Relaxed structures from a DFT study of one Ru atom on free-standing monolayer 1H-WSe2 with two neighbouring Se vacancies in the upper face

They can include metastable forms and reference structures, such as a clean host or a free molecule. Learned potentials proposed many of the starting structures, and made any amorphous part.

A slab (RuSe52W27), relaxed in r2SCAN+rVV10:
80
Lattice="14.8463 8.5715 0 -14.8463 8.5715 0 0 0 17" pbc="T T F"
Ru -12.286 8.144 6.115
Se 0.664 15.639 7.105
Se -0.894 1.441 7.153
Se 2.434 1.628 7.262
Se -10.564 7.054 7.325
Se -2.509 4.293 7.449
Se 0.801 4.307 7.426
Se 12.362 7.17 7.378
Se 2.451 12.825 7.419
Se -5.778 4.287 7.516
Se 4.137 4.289 7.533
Se 2.477 7.136 7.531
Se 9.079 7.149 7.537
Se -7.396 7.157 7.521
Se -4.128 7.16 7.538
Se -0.837 7.169 7.509
Se -9.082 10.025 7.501
Se -2.482 10.014 7.54
Se 0.816 9.988 7.518
Se 4.129 9.978 7.535
Se 7.433 9.983 7.541
Se 10.715 10.025 7.458
Se -0.81 12.842 7.461
Se 5.802 12.809 7.495
Se -4.114 12.875 7.532
Se 7.428 4.298 7.562
Se 5.781 7.136 7.566
Se -5.774 10.02 7.56
W -12.534 8 8.829
W 0.628 2.278 8.941
W 14.113 8.205 8.85
W -2.356 2.325 9.013
W 0.856 13.953 9.005
W -0.84 5.212 9.116
W -9.1 8.122 9.138
W 10.803 8.134 9.127
W -10.786 10.901 9.138
W 4.084 13.789 9.078
W -2.4 13.884 9.119
W -7.432 5.241 9.172
W -4.123 5.227 9.173
W 2.445 5.197 9.16
W 5.765 5.228 9.225
W 9.101 5.257 9.211
W -5.774 8.101 9.211
W -2.473 8.103 9.201
W 0.819 8.087 9.188
W 4.115 8.085 9.215
W 7.446 8.096 9.22
W 5.78 10.944 9.196
W -7.448 10.954 9.209
W -4.11 10.982 9.213
W -0.81 10.976 9.178
W 2.459 10.968 9.16
W 9.098 10.958 9.18
Se -10.931 7.178 10.635
Se -12.686 9.767 10.605
Se 0.747 4.104 10.727
Se 12.66 7.322 10.695
Se -2.42 4.176 10.763
Se 4.059 4.215 10.837
Se -5.773 4.289 10.844
Se -7.479 7.15 10.837
Se -0.825 7.091 10.833
Se 9.17 7.183 10.846
Se -9.16 9.978 10.835
Se 0.828 10.015 10.844
Se 10.878 10.017 10.773
Se -4.033 12.932 10.839
Se 5.722 12.891 10.812
Se -0.728 13.001 10.759
Se 2.414 12.97 10.75
Se -4.115 7.124 10.863
Se 2.447 7.093 10.852
Se 5.776 7.14 10.885
Se -5.778 10.016 10.873
Se -2.451 10.028 10.864
Se 4.102 10.022 10.855
Se 7.454 10.013 10.867
Se -7.412 12.861 10.879

A slab (RuSe52W27), relaxed in r2SCAN+rVV10:
80
Lattice="14.8463 8.5715 0 -14.8463 8.5715 0 0 0 17" pbc="T T F"
Ru 1.095 0.636 5.875
Se -0.849 1.4 7.436
Se 0.786 15.71 7.435
Se 12.398 7.16 7.632
Se 2.409 1.393 7.719
Se 0.828 4.24 7.708
Se -2.5 4.286 7.696
Se -10.762 7.172 7.708
Se -0.833 7.152 7.748
Se 10.727 10.023 7.707
Se 2.46 12.838 7.696
Se 5.775 12.849 7.748
Se -0.805 12.852 7.707
Se -5.788 4.291 7.76
Se 4.121 4.263 7.794
Se 7.421 4.286 7.81
Se 2.475 7.117 7.782
Se 5.777 7.127 7.804
Se 9.087 7.147 7.773
Se -7.447 7.159 7.782
Se -4.143 7.156 7.775
Se -9.096 10.013 7.793
Se -5.787 10.014 7.804
Se -2.483 10.01 7.776
Se 0.82 9.988 7.76
Se 4.124 9.98 7.775
Se 7.426 9.991 7.775
Se -4.115 12.87 7.773
W 14.124 8.156 9.155
W -2.353 2.335 9.274
W 0.62 2.284 9.297
W -12.561 7.97 9.296
W 0.844 13.941 9.274
W 4.069 2.351 9.439
W -7.441 5.239 9.428
W -4.125 5.225 9.412
W -0.828 5.203 9.368
W 2.446 5.187 9.43
W 9.098 5.255 9.449
W -9.133 8.1 9.429
W -2.477 8.096 9.433
W 0.815 8.083 9.428
W 10.813 8.124 9.368
W -0.813 10.974 9.416
W 2.461 10.962 9.412
W 5.771 10.953 9.433
W 9.095 10.956 9.416
W 4.089 13.827 9.367
W -2.406 13.877 9.368
W 5.759 5.223 9.471
W -5.789 8.097 9.454
W 4.116 8.084 9.454
W 7.445 8.097 9.451
W -7.445 10.95 9.47
W -4.114 10.974 9.451
Se 2.188 1.265 10.986
Se 0.738 4.14 11.028
Se -2.425 4.181 11.012
Se -10.894 7.144 11.027
Se 12.635 7.297 10.967
Se 10.873 10.015 11.014
Se -0.738 12.984 11.014
Se 2.406 12.956 11.012
Se 4.073 4.239 11.118
Se -5.77 4.282 11.085
Se 7.437 4.296 11.125
Se -7.473 7.142 11.098
Se -4.119 7.122 11.097
Se -0.831 7.093 11.072
Se 2.447 7.103 11.099
Se 5.78 7.144 11.121
Se 9.167 7.184 11.08
Se -9.14 9.982 11.118
Se -5.771 10.008 11.121
Se -2.453 10.019 11.098
Se 0.822 10.009 11.086
Se 4.106 10.018 11.097
Se 7.449 10.012 11.098
Se -4.043 12.921 11.08
Se 5.725 12.88 11.072

A slab (RuSe52W27), relaxed in r2SCAN+rVV10:
80
Lattice="14.8463 8.5715 0 -14.8463 8.5715 0 0 0 17" pbc="T T F"
Se 0.842 15.681 6.643
Se -0.851 1.424 6.723
Se 12.351 7.13 6.838
Se 0.82 4.324 6.893
Se -10.724 7.158 6.923
Se -12.369 9.958 6.887
Se 10.724 10.016 6.939
Se 2.471 12.837 6.905
Se -0.812 12.856 6.921
Se -5.774 4.291 6.997
Se -2.486 4.287 6.95
Se 4.122 4.255 7.014
Se 2.479 7.141 7
Se 5.774 7.127 7.027
Se 9.072 7.139 6.998
Se -7.431 7.158 7.013
Se -4.136 7.157 7.015
Se -0.838 7.173 6.979
Se -9.094 10.014 7.025
Se -5.787 10.013 7.04
Se -2.486 10.017 7.008
Se 0.82 10 6.982
Se 4.131 9.989 6.997
Se 7.434 9.992 7.007
Se 5.793 12.847 6.973
Se -7.429 12.852 7.037
Se -4.118 12.864 7.006
W -0.709 16.667 8.341
W -2.378 2.312 8.548
W 0.737 2.328 8.453
W -12.535 7.985 8.478
W 0.852 13.946 8.475
W -0.826 5.231 8.6
W 2.45 5.208 8.638
W 10.782 8.124 8.6
W -0.81 10.984 8.641
W 2.464 10.971 8.632
W 4.097 13.82 8.583
W -2.407 13.876 8.592
W 4.043 2.333 8.655
W -7.432 5.24 8.661
W -4.117 5.227 8.653
W 5.758 5.222 8.695
W 9.091 5.25 8.678
W -9.118 8.099 8.657
W -5.785 8.098 8.692
W -2.474 8.108 8.67
W 0.82 8.099 8.652
W 4.119 8.093 8.677
W 7.438 8.094 8.678
W -7.446 10.953 8.704
W -4.115 10.975 8.687
W 5.776 10.956 8.66
W 9.103 10.953 8.652
Se 0.763 4.169 10.226
Se -10.888 7.142 10.233
Se 12.609 7.311 10.206
Se -12.682 9.799 10.238
Se -0.727 12.999 10.23
Se 2.41 12.966 10.23
Ru -0.608 1.074 10.292
Se -2.416 4.199 10.256
Se 4.063 4.237 10.328
Se -5.765 4.282 10.322
Se -7.468 7.142 10.334
Se -4.114 7.128 10.336
Se -0.822 7.116 10.305
Se 2.453 7.115 10.318
Se 5.773 7.144 10.346
Se 9.146 7.174 10.31
Se -9.15 9.982 10.339
Se -2.446 10.033 10.333
Se 0.827 10.023 10.31
Se 4.107 10.026 10.32
Se 7.446 10.012 10.326
Se 10.846 9.995 10.272
Se -4.043 12.925 10.309
Se 5.728 12.881 10.298
Se 7.43 4.296 10.357
Se -5.772 10.01 10.357

A slab (RuSe52W27, net moment 2 μB), relaxed in r2SCAN+rVV10:
80
Lattice="14.8463 8.5715 0 -14.8463 8.5715 0 0 0 17" pbc="T T F"
Se -0.813 1.657 6.591
Se -2.527 4.403 6.888
Se 0.848 4.359 6.931
Se 10.698 10.052 6.913
Se -0.877 12.81 6.941
Se 2.574 12.785 6.864
Se -2.608 15.613 6.857
Se 2.435 1.448 6.988
Se -5.787 4.323 6.999
Se 2.476 7.145 7.026
Se 5.761 7.117 7.049
Se 9.018 7.137 6.995
Se -10.733 7.151 6.984
Se -7.436 7.178 7.047
Se -4.154 7.205 7.036
Se -0.845 7.207 6.996
Se 0.816 9.996 7.014
Se 4.156 9.957 7.005
Se 7.423 9.995 7.002
Se -4.149 12.848 7.048
Se 5.801 12.859 7.006
Se 4.12 4.27 7.059
Se 7.406 4.282 7.084
Se -9.105 10.013 7.077
Se -5.797 10.027 7.087
Se -2.486 10.026 7.063
Se 0.653 15.774 7.113
Ru 13.521 8.569 8.219
W 0.662 2.429 8.491
W -2.342 2.476 8.458
W 0.89 13.655 8.505
W -0.847 5.257 8.598
W -12.415 8.091 8.644
W 10.725 8.107 8.57
W 2.503 10.933 8.64
W 9.085 10.977 8.636
W 4.106 13.8 8.627
W 4.047 2.365 8.711
W 2.446 5.234 8.683
W 5.75 5.236 8.736
W -7.42 5.256 8.685
W -4.125 5.266 8.656
W 9.08 5.268 8.717
W -9.111 8.09 8.706
W -5.791 8.113 8.732
W -2.485 8.116 8.705
W 0.818 8.099 8.681
W 4.119 8.085 8.703
W 7.417 8.103 8.691
W 5.785 10.946 8.672
W -4.126 10.981 8.741
W -0.804 10.99 8.693
W -2.455 13.788 8.676
W -7.456 10.957 8.754
W 0.109 15.751 9.577
Se 10.88 10.05 10.191
Se 2.185 1.393 10.29
Se -2.426 4.231 10.26
Se 0.716 4.211 10.272
Se -5.755 4.284 10.328
Se -10.829 7.12 10.329
Se -0.829 7.118 10.328
Se 9.122 7.213 10.329
Se 12.466 7.266 10.261
Se 0.852 10.011 10.334
Se 4.133 10.006 10.344
Se 7.462 10.025 10.336
Se 2.476 12.859 10.285
Se 5.756 12.866 10.318
Se 4.062 4.265 10.38
Se 7.42 4.31 10.398
Se -7.458 7.14 10.377
Se -4.121 7.136 10.369
Se 2.448 7.128 10.36
Se 5.771 7.156 10.379
Se -9.153 9.983 10.391
Se -5.785 10.013 10.409
Se -2.445 10.027 10.379
Se -4.103 12.908 10.386
Se -0.748 12.979 10.375

A slab (RuSe52W27), relaxed in r2SCAN+rVV10:
80
Lattice="14.8463 8.5715 0 -14.8463 8.5715 0 0 0 17" pbc="T T F"
Ru 13.927 8.042 6.083
Se -0.841 1.632 7.08
Se 0.992 15.6 7.08
Se 12.161 7.022 7.236
Se 2.479 1.432 7.42
Se 10.718 10.034 7.436
Se -0.798 12.837 7.437
Se -5.786 4.299 7.54
Se -2.508 4.307 7.469
Se 0.861 4.29 7.473
Se 9.038 7.145 7.543
Se -10.701 7.174 7.474
Se -0.825 7.16 7.532
Se 0.829 9.984 7.54
Se -4.14 12.827 7.543
Se 2.475 12.818 7.469
Se 5.787 12.849 7.531
Se 4.133 4.269 7.581
Se 7.413 4.281 7.595
Se 2.487 7.134 7.569
Se 5.769 7.128 7.597
Se -7.425 7.159 7.569
Se -4.137 7.162 7.566
Se -9.083 10.017 7.581
Se -5.789 10.005 7.597
Se -2.483 10.003 7.559
Se 4.133 9.981 7.566
Se 7.421 9.993 7.559
W 14.159 8.175 8.697
W -2.355 2.313 9.007
W 0.697 2.257 8.99
W -12.545 8.048 8.99
W 0.825 13.948 9.007
W -0.821 5.202 9.136
W 10.799 8.149 9.092
W 4.094 13.831 9.136
W -2.391 13.85 9.092
W 4.052 2.34 9.211
W -7.433 5.241 9.216
W -4.121 5.227 9.196
W 2.464 5.206 9.213
W 9.095 5.252 9.219
W -9.106 8.103 9.213
W -2.467 8.094 9.222
W 0.822 8.087 9.216
W 7.436 8.1 9.238
W -4.114 10.962 9.239
W -0.805 10.982 9.183
W 2.465 10.961 9.196
W 5.776 10.961 9.221
W 9.107 10.956 9.182
W 5.766 5.223 9.264
W -5.781 8.095 9.251
W 4.119 8.09 9.251
W -7.441 10.954 9.264
Se 12.718 7.343 10.568
Se 2.175 1.256 10.743
Se 0.754 4.113 10.764
Se -2.41 4.162 10.769
Se -10.908 7.169 10.764
Se 9.189 7.19 10.838
Se 10.894 10 10.762
Se -4.025 12.936 10.838
Se -0.74 13.007 10.762
Se 2.398 12.976 10.769
Se 4.073 4.233 10.899
Se -5.759 4.273 10.866
Se 7.449 4.301 10.915
Se -7.465 7.139 10.893
Se -4.106 7.118 10.889
Se -0.821 7.082 10.854
Se 2.45 7.11 10.893
Se 5.784 7.146 10.917
Se -9.145 9.983 10.899
Se -5.766 10.008 10.917
Se -2.438 10.025 10.879
Se 0.82 10.02 10.867
Se 4.111 10.029 10.889
Se 7.463 10.02 10.879
Se 5.722 12.892 10.854

A slab (RuSe52W27, net moment 2 μB), relaxed in r2SCAN+rVV10:
80
Lattice="14.8463 8.5715 0 -14.8463 8.5715 0 0 0 17" pbc="T T F"
Se 0.976 15.599 6.551
Se 2.712 12.693 6.699
Se 0.825 4.457 6.856
Se -10.629 7.15 6.864
Se 12.236 7.1 6.891
Se -12.413 9.957 6.917
Se 5.908 12.825 6.94
Se -0.844 1.441 7.034
Se -5.727 4.324 7.014
Se -2.495 4.37 6.953
Se -7.411 7.187 7.031
Se -0.855 7.237 7.018
Se 2.484 7.191 7.01
Se 4.202 9.936 6.977
Se 0.802 10.043 6.975
Se 7.474 9.979 7.017
Se 10.734 10.029 6.99
Se -2.498 10.079 7.049
Se -4.268 12.812 6.988
Se -0.86 12.943 6.963
Se 4.096 4.257 7.055
Se 7.362 4.271 7.094
Se 5.78 7.105 7.057
Se 9.039 7.123 7.052
Se -4.137 7.213 7.054
Se -9.139 10.041 7.068
Se -5.827 10.021 7.098
W 1.233 13.746 8.335
W -12.441 7.861 8.426
W -0.649 15.432 8.445
W 0.79 2.569 8.468
W 4.191 13.781 8.514
W -2.436 2.485 8.602
W -0.828 5.278 8.625
W 5.816 10.948 8.646
W 2.536 10.953 8.581
W -0.802 11.064 8.641
W -2.727 13.825 8.645
W 3.967 2.331 8.682
W 5.719 5.219 8.746
W 9.032 5.224 8.742
W -7.39 5.257 8.665
W -4.103 5.284 8.691
W 2.442 5.271 8.66
W -9.128 8.097 8.665
W -5.797 8.114 8.736
W 4.138 8.094 8.692
W 7.425 8.095 8.713
W 10.707 8.147 8.663
W -2.487 8.175 8.71
W 0.831 8.161 8.664
W -4.158 10.998 8.74
W 9.107 10.991 8.676
W -7.494 10.952 8.763
Ru -0.569 0.56 9.259
Se -0.654 13.248 10.098
Se -10.869 7.076 10.219
Se -12.92 9.646 10.218
Se 2.569 12.887 10.226
Se -2.406 4.289 10.333
Se 0.774 4.277 10.285
Se -0.814 7.183 10.321
Se 2.452 7.174 10.341
Se 12.439 7.312 10.325
Se 4.141 10.028 10.309
Se 7.452 10.032 10.344
Se 0.851 10.107 10.294
Se 10.816 10.057 10.312
Se 5.78 12.875 10.278
Se 4.006 4.237 10.364
Se -5.75 4.318 10.35
Se 7.362 4.287 10.423
Se -7.486 7.146 10.357
Se 5.759 7.15 10.387
Se -4.111 7.179 10.382
Se 9.09 7.179 10.369
Se -9.228 9.969 10.369
Se -5.81 10.008 10.41
Se -2.419 10.114 10.361
Se -4.173 12.876 10.449

A slab (RuSe52W27, net moment 2 μB), relaxed in r2SCAN+rVV10:
80
Lattice="14.8463 8.5715 0 -14.8463 8.5715 0 0 0 17" pbc="T T F"
Se -0.915 1.555 6.626
Se -2.522 4.566 6.627
Se -10.562 7.058 6.748
Se 2.437 1.458 6.777
Se 0.852 4.325 6.801
Se -5.786 4.279 6.874
Se 8.978 7.079 6.931
Se -7.378 7.153 6.905
Se -4.149 7.257 6.894
Se -0.801 7.262 6.871
Se 0.857 10.029 6.946
Se 10.673 9.962 6.857
Se -2.479 10.068 6.947
Se 2.508 12.818 6.887
Se 5.815 12.798 6.922
Se -0.817 12.865 6.926
Se 0.843 15.701 6.868
Se 4.123 4.229 6.985
Se 7.389 4.277 7.016
Se 2.496 7.132 6.952
Se 5.755 7.106 7.016
Se 12.341 7.165 7.003
Se -9.108 10.023 6.958
Se 4.148 9.964 6.967
Se 7.431 9.962 6.958
Se -5.8 10.06 6.972
Se -4.129 12.896 7
W -2.422 2.742 8.249
W -12.217 8.061 8.329
W 0.637 2.364 8.366
W -0.843 5.285 8.442
W -4.122 5.296 8.495
W 9.118 10.958 8.545
W 0.868 13.824 8.535
W 4.149 13.805 8.528
W -7.39 5.238 8.567
W 2.432 5.188 8.585
W 10.595 7.947 8.601
W -9.055 8.074 8.55
W -5.782 8.132 8.601
W -2.47 8.139 8.57
W 0.84 8.111 8.59
Ru 13.008 8.949 8.569
W -10.854 10.852 8.587
W 5.801 10.92 8.624
W -4.131 10.98 8.641
W -0.797 10.978 8.609
W 2.511 10.957 8.61
W -2.408 13.801 8.639
W 5.734 5.198 8.682
W 9.042 5.245 8.677
W 4.108 8.078 8.654
W 7.43 8.073 8.66
W -7.467 10.946 8.659
W 0.195 16.4 9.125
Se 0.688 4.164 10.13
Se -2.443 4.346 10.132
Se 11.04 10.012 10.062
Se 1.862 1.074 10.215
Se -5.709 4.29 10.206
Se -10.765 7.142 10.156
Se -7.425 7.135 10.246
Se -0.823 7.127 10.199
Se -4.114 7.155 10.222
Se 2.491 12.936 10.235
Se 5.789 12.872 10.23
Se 4.013 4.175 10.28
Se 2.431 7.087 10.277
Se 5.746 7.128 10.326
Se -9.178 9.938 10.263
Se -5.786 10.005 10.303
Se -2.452 10.015 10.272
Se 0.851 10.008 10.27
Se 4.138 10.005 10.303
Se 7.507 10.021 10.278
Se -7.458 12.827 10.344
Se -4.089 12.879 10.31
Se -0.732 12.904 10.275
Se -2.31 15.722 10.35
Se 9.042 7.125 10.374

A slab (RuSe52W27, net moment 4 μB), relaxed in r2SCAN+rVV10:
80
Lattice="14.8463 8.5715 0 -14.8463 8.5715 0 0 0 17" pbc="T T F"
Se -0.838 1.64 6.613
Se 2.581 12.8 6.841
Se -2.521 4.398 6.884
Se 0.85 4.364 6.908
Se 10.708 10.066 6.892
Se -0.88 12.832 6.945
Se -2.502 15.696 6.919
Se 2.42 1.445 6.956
Se -5.784 4.34 6.979
Se 4.125 4.283 7.025
Se 5.783 7.132 7.019
Se -10.749 7.163 6.966
Se -7.443 7.195 7.028
Se -4.152 7.215 7.015
Se -0.842 7.215 6.975
Se 2.486 7.159 6.998
Se 9.066 7.157 6.989
Se -2.48 10.043 7.046
Se 0.819 10.012 6.991
Se 4.166 9.972 6.978
Se 7.437 10.01 6.982
Se -4.116 12.885 7.04
Se 5.805 12.875 6.984
Se 0.679 15.756 7.03
Se 7.427 4.298 7.059
Se -9.108 10.024 7.054
Se -5.787 10.046 7.064
Ru 13.756 8.546 8.331
W -2.362 2.451 8.447
W 0.66 2.441 8.483
W 0.897 13.652 8.501
W -4.126 5.279 8.638
W -0.837 5.266 8.579
W -12.453 8.088 8.611
W 10.765 8.161 8.57
W 2.512 10.943 8.616
W 5.794 10.961 8.647
W 9.099 10.995 8.621
W 4.11 13.811 8.609
W 4.038 2.383 8.68
W 2.458 5.247 8.655
W 5.762 5.247 8.704
W -7.419 5.269 8.664
W 9.098 5.28 8.7
W -9.128 8.101 8.684
W -5.79 8.129 8.709
W -2.481 8.126 8.683
W 0.826 8.11 8.654
W 4.136 8.097 8.672
W 7.437 8.118 8.666
W -7.45 10.972 8.727
W -4.12 11.001 8.723
W -0.795 10.999 8.68
W -2.438 13.82 8.696
W 0.156 15.631 9.758
Se -2.421 4.239 10.233
Se 10.878 10.074 10.199
Se 2.201 1.398 10.258
Se 0.735 4.232 10.251
Se -5.755 4.304 10.312
Se -10.852 7.131 10.307
Se -0.822 7.131 10.305
Se 2.463 7.143 10.328
Se -4.121 7.151 10.347
Se 5.787 7.166 10.348
Se 9.144 7.23 10.306
Se 12.484 7.311 10.267
Se 0.865 10.015 10.314
Se 4.144 10.013 10.317
Se 7.468 10.037 10.312
Se 2.493 12.856 10.272
Se 5.762 12.878 10.299
Se 4.072 4.28 10.35
Se 7.426 4.324 10.371
Se -7.464 7.159 10.352
Se -9.158 10.003 10.357
Se -5.783 10.029 10.385
Se -2.443 10.035 10.358
Se -4.098 12.92 10.381
Se -0.745 12.967 10.387
